Relaxed structures from a DFT study of an O vacancy in amorphous In-Ga-Zn oxide (In:Ga:Zn = 10:1:1)

They can include metastable forms and reference structures, such as a clean host or a free molecule. Learned potentials proposed many of the starting structures, and made any amorphous part.

A periodic cell (Ga6In60O104Zn6), relaxed in HSE06:
176
Lattice="13.4252 0 0 0 13.4252 0 0 0 13.4252" pbc="T T T"
O 6.936 5.835 0.02
O 11.377 12.467 0.182
O 5.58 0.403 0.304
In 10.396 3.308 0.25
O 12.347 3.991 0.344
In 0.444 2.555 0.41
O 0.802 6.351 0.454
O 2.105 0.384 0.66
In 9.047 6.082 0.761
O 2.872 9.215 0.795
O 9.891 1.421 0.879
In 2.655 7.153 0.946
In 3.917 12.751 1.043
O 11.052 6.917 1.123
In 5.834 2.362 1.311
In 3.276 3.569 1.293
O 3.908 5.55 1.357
O 0.966 11.165 1.426
In 7.16 12.853 1.514
In 12.775 5.538 1.608
In 12.39 10.653 1.724
O 9.453 4.317 1.826
In 5.876 5.961 1.81
O 10.478 9.764 1.785
In 11.268 0.327 1.932
O 13.129 1.37 1.982
O 1.307 3.742 1.974
In 5.641 9.76 2.03
O 5.485 11.849 2.205
In 1.035 13.161 2.52
O 7.093 1.26 2.576
O 5.411 7.755 2.626
O 6.286 4.056 2.669
O 7.948 6.361 2.711
In 2.213 9.961 2.733
O 8.829 12.45 2.657
O 2.861 12.151 2.836
O 2.266 7.679 2.973
In 11.19 7.954 2.97
O 12.907 9.059 3.014
O 7.482 9.587 2.976
O 12.441 12.351 2.959
In 9.278 10.549 3.397
In 8.227 4.315 3.471
O 12.578 6.378 3.464
In 0.478 2.775 3.62
Ga 7.851 7.927 3.672
O 4.201 9.857 3.667
O 12.027 3.622 3.794
In 8.541 0.74 3.949
O 10.615 0.876 3.898
O 1.781 1.213 3.893
O 9.609 8.438 4.147
In 3.954 7.799 4.279
Zn 5.308 3.995 4.369
In 0.647 7.843 4.379
In 4.086 11.902 4.492
O 1.566 9.684 4.697
Zn 10.922 2.556 4.947
O 8.853 2.814 4.887
O 4.603 5.819 4.853
O 4.582 0.527 5.011
O 3.733 3.238 5.04
O 0.996 4.27 4.98
O 10.248 11.413 4.991
In 11.689 12.842 5.018
Ga 3.059 1.533 5.204
In 12.55 5.106 5.234
O 6.989 4.624 5.316
O 7.204 7.694 5.364
O 0.169 12.472 5.474
In 2.749 5.025 5.619
O 2.326 7.113 5.656
O 7.98 13.368 5.739
O 5.559 11.51 5.879
O 13.113 6.936 6.016
O 12.149 1.366 6.201
O 8.104 10.057 6.159
O 2.789 11.921 6.16
O 4.685 8.147 6.335
In 6.14 9.607 6.29
In 6.074 0.223 6.446
Ga 7.859 3.406 6.425
In 6.014 6.292 6.404
In 1.007 10.751 6.357
O 11.141 4.133 6.471
O 10.454 7.031 6.558
In 9.031 11.78 6.679
O 2.032 1.549 6.755
In 8.891 8.294 6.764
O 12.697 9.604 6.926
In 0.424 0.301 7.109
Ga 12.028 7.946 7.112
O 6.738 2.177 7.226
In 2.796 7.894 7.504
O 8.604 4.508 7.684
O 2.701 5.045 7.698
O 10.793 12.352 7.661
In 11.968 2.728 7.811
O 0.133 4.08 7.827
In 3.904 11.293 7.755
In 10.445 5.505 7.967
O 7.179 7.46 7.975
O 2.304 9.834 7.987
In 1.894 3.019 8.227
O 5.738 4.934 8.159
O 10.138 9.311 8.239
Zn 11.828 10.803 8.199
O 0.321 11.946 8.162
O 5.189 12.98 8.192
O 5.655 10.127 8.351
O 8.158 12.223 8.557
O 12.214 6.979 8.712
O 0.121 1.596 8.912
O 3.734 2.398 8.941
O 10.622 1.693 9.037
In 5.881 2.848 9.04
In 0.525 5.657 8.994
O 4.147 7.322 9.109
In 7.577 5.676 9.151
Zn 6.454 11.789 9.236
O 1.467 7.475 9.258
In 9.757 13.229 9.281
In 3.971 5.246 9.36
O 11.008 4.254 9.6
In 5.981 8.425 9.561
O 3.096 11.971 9.597
In 3.957 0.411 9.704
O 9.448 6.565 9.664
In 1.254 11.045 9.757
O 12.564 10.229 10.024
In 9.665 8.733 10.121
O 7.601 3.768 10.216
O 2.034 4.471 10.191
O 5.778 1.219 10.31
In 9.478 2.891 10.371
In 13.089 8.214 10.396
In 12.339 1.338 10.591
O 4.794 4.018 10.844
O 6.464 6.471 10.758
In 2.992 8.076 10.76
O 7.663 9.057 10.751
O 11.215 12.966 10.816
O 8.681 0.878 10.91
O 13.16 6.02 11.011
O 4.659 9.237 11.043
In 11.005 5.786 11.065
Zn 3.146 2.953 11.23
O 1.429 9.366 11.196
O 6.248 11.771 11.189
O 2.883 1.041 11.335
O 11.192 7.874 11.369
O 0.79 12.003 11.743
O 10.858 2.248 11.831
O 9.919 10.301 11.778
In 11.992 11.311 11.843
In 6.504 4.454 11.942
In 6.791 0.68 11.954
In 1.376 5.347 12.127
Zn 7.324 7.499 12.132
Ga 4.976 10.688 12.09
O 0.167 1.331 12.2
O 2.954 6.691 12.222
In 7.889 10.69 12.183
Ga 1.616 0.17 12.293
O 9.716 4.907 12.435
In 9.966 0.254 12.553
O 3.525 11.54 12.803
O 2.141 3.532 12.862
O 6.9 2.675 12.952
In 1.639 10.42 13.012
O 8.122 12.645 13.05
O 12.567 9.789 13.167
O 8.758 7.941 13.273
In 10.679 8.754 13.275
O 6.225 10.067 13.387

A periodic cell (Ga6In60O104Zn6), relaxed in r2SCAN:
176
Lattice="13.4252 0 0 0 13.4252 0 0 0 13.4252" pbc="T T T"
O 6.968 5.837 0.001
O 6.212 10.227 0.008
In 10.484 3.322 0.241
O 11.379 12.454 0.155
O 5.564 0.391 0.303
O 12.487 3.791 0.428
O 2.08 0.513 0.604
In 0.563 2.265 0.611
In 9.079 6.11 0.744
O 0.74 6.175 0.65
O 2.834 9.204 0.737
O 9.923 1.435 0.882
In 2.558 7.128 0.94
O 11.013 6.957 1.07
In 3.828 12.852 1.094
In 5.838 2.36 1.305
In 3.272 3.592 1.411
O 3.901 5.592 1.434
O 0.927 11.186 1.477
In 7.155 12.844 1.511
O 10.451 9.736 1.744
In 12.363 10.608 1.682
O 9.537 4.33 1.838
In 5.888 6.004 1.772
In 11.171 0.244 1.991
In 12.966 5.111 1.955
In 5.635 9.845 2.029
O 1.3 3.61 2.185
O 13.137 1.191 2.258
O 5.431 11.953 2.322
O 7.09 1.258 2.577
O 6.311 4.085 2.624
O 8.916 12.514 2.615
O 7.975 6.392 2.657
O 5.617 7.804 2.725
In 2.215 9.931 2.685
In 11.171 7.893 2.933
O 7.507 9.719 2.925
O 2.802 12.152 2.875
O 2.277 7.687 2.966
O 12.181 12.195 3.024
In 0.852 12.931 3.035
O 12.879 9.055 3.051
In 8.243 4.376 3.431
In 9.345 10.575 3.369
O 12.587 6.383 3.557
Ga 7.683 7.989 3.55
O 4.204 9.863 3.632
O 12.105 3.727 3.696
In 0.452 2.596 3.877
In 8.53 0.761 3.961
O 10.617 0.925 4.019
O 1.859 1.12 4.099
O 9.543 8.413 4.14
Zn 5.347 4.069 4.309
In 3.951 7.82 4.299
In 0.627 7.847 4.406
In 4.132 11.933 4.451
O 1.67 9.653 4.685
Zn 10.847 2.725 4.756
O 8.818 2.839 4.835
O 4.602 5.841 4.84
O 4.714 0.54 4.973
O 3.799 3.294 4.992
O 10.266 11.355 5.028
O 0.991 4.219 5.08
Ga 3.236 1.584 5.239
O 0.246 12.361 5.167
In 11.66 12.853 5.174
O 7.006 4.674 5.303
O 7.151 7.708 5.29
In 12.586 5.152 5.356
O 2.316 7.098 5.631
In 2.759 5.018 5.663
O 8.002 13.309 5.74
O 12.59 1.33 5.992
O 5.442 11.438 5.97
O 13.162 6.979 6.147
O 8.079 10.034 6.154
O 2.71 12.126 6.179
In 1.04 10.673 6.315
Ga 7.866 3.432 6.392
O 11.144 3.978 6.392
In 5.998 6.305 6.412
O 4.64 8.13 6.38
In 8.978 8.23 6.426
In 6.146 9.538 6.401
In 6.125 0.225 6.471
O 10.511 6.89 6.481
In 9.042 11.716 6.691
In 0.876 0.175 6.802
O 2.28 1.639 6.834
O 12.705 9.62 6.859
O 6.784 2.178 7.203
Ga 11.959 7.99 7.18
In 2.757 7.821 7.541
O 10.86 12.444 7.514
In 12.119 2.547 7.646
O 8.618 4.49 7.677
In 3.918 11.331 7.713
O 0.099 4.108 7.803
O 2.658 5.172 7.756
O 7.149 7.492 7.917
O 2.339 9.84 7.927
In 10.485 5.423 7.958
O 10.273 9.208 8.045
O 0.343 11.973 7.999
Zn 11.895 10.883 8.103
O 5.729 4.938 8.174
O 5.253 12.998 8.215
In 1.86 3.028 8.366
O 5.644 10.147 8.418
O 8.257 12.096 8.619
O 12.175 6.978 8.755
O 0.224 1.595 8.899
O 10.677 1.72 8.935
O 3.811 2.524 8.925
In 5.937 2.88 9.022
In 0.498 5.666 9.028
In 7.581 5.721 9.111
O 4.126 7.316 9.178
In 9.811 13.261 9.238
O 1.438 7.5 9.285
Zn 6.491 11.78 9.258
In 3.957 5.216 9.418
O 3.07 12.054 9.526
O 11.022 4.275 9.633
O 9.441 6.592 9.625
In 5.954 8.424 9.593
In 3.972 0.496 9.65
In 1.249 11.085 9.689
O 12.576 10.287 9.93
In 9.672 8.769 9.975
O 7.611 3.802 10.198
O 1.966 4.395 10.24
O 5.798 1.266 10.31
In 9.501 2.904 10.316
In 13.097 8.258 10.413
In 12.403 1.415 10.569
O 6.462 6.499 10.74
O 7.687 9.102 10.686
O 8.7 0.888 10.847
In 2.976 8.064 10.832
O 11.267 13.015 10.756
O 4.764 4.062 10.963
In 10.985 5.837 11.053
O 13.137 6.044 11.058
O 4.652 9.252 11.129
O 1.431 9.414 11.165
O 6.236 11.817 11.196
O 2.856 1.099 11.258
O 11.168 7.936 11.307
Zn 3.156 2.992 11.37
O 9.945 10.34 11.699
O 0.79 12.024 11.686
O 10.865 2.263 11.797
In 11.99 11.341 11.798
In 6.804 0.653 11.941
In 6.545 4.431 11.956
Zn 7.398 7.474 12.057
Ga 4.941 10.762 12.117
Ga 1.633 0.182 12.24
O 0.153 1.311 12.228
In 7.909 10.691 12.168
In 1.212 5.231 12.254
O 2.79 6.637 12.255
O 9.729 4.917 12.437
In 10.001 0.289 12.524
O 3.478 11.61 12.836
O 6.946 2.643 12.958
O 2.139 3.49 12.998
In 1.581 10.462 13.007
O 8.148 12.665 13.041
O 12.612 9.787 13.101
In 10.672 8.749 13.231
O 8.7 8.022 13.255

A periodic cell (Ga6In60O104Zn6), relaxed in HSE06:
176
Lattice="13.4252 0 0 0 13.4252 0 0 0 13.4252" pbc="T T T"
O 6.962 5.813 0.044
O 6.238 10.192 0.021
O 11.421 12.457 0.168
O 5.57 0.404 0.299
O 2.272 0.683 0.287
In 10.475 3.272 0.297
O 12.468 3.783 0.506
O 0.798 6.263 0.482
In 0.653 2.33 0.559
O 2.968 9.239 0.709
In 9.06 6.049 0.753
In 2.631 7.173 0.883
O 9.998 1.379 0.958
In 3.791 12.889 1.041
O 11.056 6.878 1.081
In 5.906 2.379 1.274
In 3.401 3.612 1.258
O 3.937 5.619 1.358
O 0.997 11.147 1.387
In 7.085 12.825 1.528
In 12.718 5.492 1.587
O 10.481 9.748 1.734
In 12.426 10.615 1.661
O 9.465 4.287 1.835
In 5.899 5.966 1.836
In 11.411 0.292 1.962
In 5.61 9.803 2.038
O 1.51 3.562 2.055
O 13.327 1.183 2.219
O 5.355 11.921 2.275
O 7.107 1.262 2.562
In 2.237 9.96 2.641
O 6.261 4.051 2.716
O 7.967 6.349 2.697
O 5.54 7.772 2.723
O 8.756 12.421 2.66
O 2.288 7.729 2.893
In 11.146 7.93 2.93
O 12.897 8.96 2.88
O 2.776 12.301 2.861
O 7.459 9.635 2.957
O 12.315 12.187 3.041
In 9.294 10.536 3.343
In 0.879 12.986 3.327
O 12.527 6.346 3.436
In 8.221 4.315 3.476
Ga 7.763 7.942 3.623
O 4.161 9.876 3.635
In 0.578 2.772 3.709
O 12.091 3.569 3.804
In 8.582 0.739 3.896
O 10.653 0.827 3.94
O 9.561 8.427 4.094
In 3.962 7.79 4.253
In 0.649 7.857 4.293
O 1.738 1.219 4.367
Zn 5.271 3.965 4.427
In 4.158 11.962 4.412
O 1.422 9.788 4.543
Zn 10.964 2.528 4.941
O 8.908 2.823 4.88
O 4.582 5.802 4.858
O 1.015 4.331 5.008
O 10.215 11.317 5.008
O 4.625 0.573 5.091
In 12.54 5.116 5.187
In 11.565 12.802 5.197
O 3.756 3.267 5.32
O 6.992 4.594 5.322
O 7.222 7.658 5.349
O 0.158 12.477 5.349
Ga 3.13 1.554 5.536
O 2.329 7.222 5.544
In 2.727 5.089 5.709
O 8.035 13.355 5.7
O 5.54 11.489 5.883
O 13.16 6.928 5.962
O 2.78 11.922 6.054
O 12.191 1.328 6.248
O 8.066 10.019 6.159
O 4.7 8.109 6.338
In 6.122 9.578 6.33
In 1.038 10.696 6.319
In 6.165 0.236 6.439
Ga 7.922 3.416 6.42
In 6.027 6.282 6.387
O 11.223 4.125 6.501
O 10.486 7.026 6.526
In 8.908 8.27 6.702
In 8.989 11.725 6.67
O 12.694 9.59 6.869
In 0.465 0.271 7.066
Ga 12.076 7.915 7.059
O 2.21 1.329 7.167
O 6.87 2.159 7.265
In 2.83 7.822 7.519
O 10.799 12.355 7.563
O 8.64 4.562 7.656
O 2.641 5.607 7.726
In 3.911 11.325 7.667
In 11.999 2.723 7.853
O 0.286 3.939 7.945
O 2.347 9.815 7.911
In 10.497 5.514 7.969
O 7.2 7.504 7.976
O 0.312 11.89 8.041
O 5.77 4.971 8.14
O 10.127 9.341 8.212
Zn 11.798 10.757 8.156
O 5.245 13.006 8.157
O 5.633 10.145 8.369
O 8.152 12.205 8.54
O 12.257 6.919 8.646
In 1.784 2.717 8.747
O 3.884 2.656 8.745
In 0.633 5.679 8.914
O 0.016 1.469 8.977
O 10.588 1.683 9.028
In 5.969 2.876 9.031
In 7.607 5.717 9.125
O 4.191 7.337 9.2
Zn 6.441 11.777 9.242
In 9.745 13.222 9.247
In 3.983 5.206 9.305
O 1.441 7.551 9.339
In 3.929 0.543 9.46
O 3.074 12.073 9.472
O 11.005 4.216 9.598
In 5.983 8.443 9.586
O 9.487 6.574 9.655
In 1.272 11.059 9.685
O 12.58 10.234 9.978
In 9.674 8.742 10.095
O 7.615 3.788 10.191
O 2.068 4.425 10.168
O 5.639 1.295 10.373
In 9.452 2.867 10.373
In 13.118 8.22 10.395
In 12.249 1.321 10.657
O 2.491 1.319 10.753
O 6.534 6.459 10.772
In 3.014 8.107 10.793
O 7.673 9.072 10.758
O 11.152 12.94 10.811
O 8.643 0.841 10.892
O 4.817 4.085 10.889
In 11.04 5.769 11.044
O 13.175 5.973 10.975
O 4.689 9.275 11.106
O 1.477 9.452 11.181
O 6.274 11.806 11.194
Zn 3.274 3.018 11.35
O 11.22 7.87 11.328
O 0.809 12.075 11.623
O 9.928 10.292 11.758
In 12.007 11.313 11.808
In 6.763 0.635 11.922
O 10.769 2.217 11.864
In 6.545 4.462 11.947
Ga 1.597 0.295 12.04
In 1.34 5.294 12.128
Zn 7.384 7.484 12.116
Ga 4.988 10.747 12.127
O 0.09 1.363 12.234
O 2.888 6.681 12.21
In 7.91 10.697 12.192
O 9.809 4.889 12.466
In 9.937 0.23 12.607
O 3.539 11.645 12.783
O 6.968 2.656 12.912
O 2.201 3.542 12.886
In 1.695 10.516 12.967
O 12.573 9.774 13.099
O 8.115 12.641 13.081
In 10.694 8.741 13.238
O 8.774 7.932 13.279
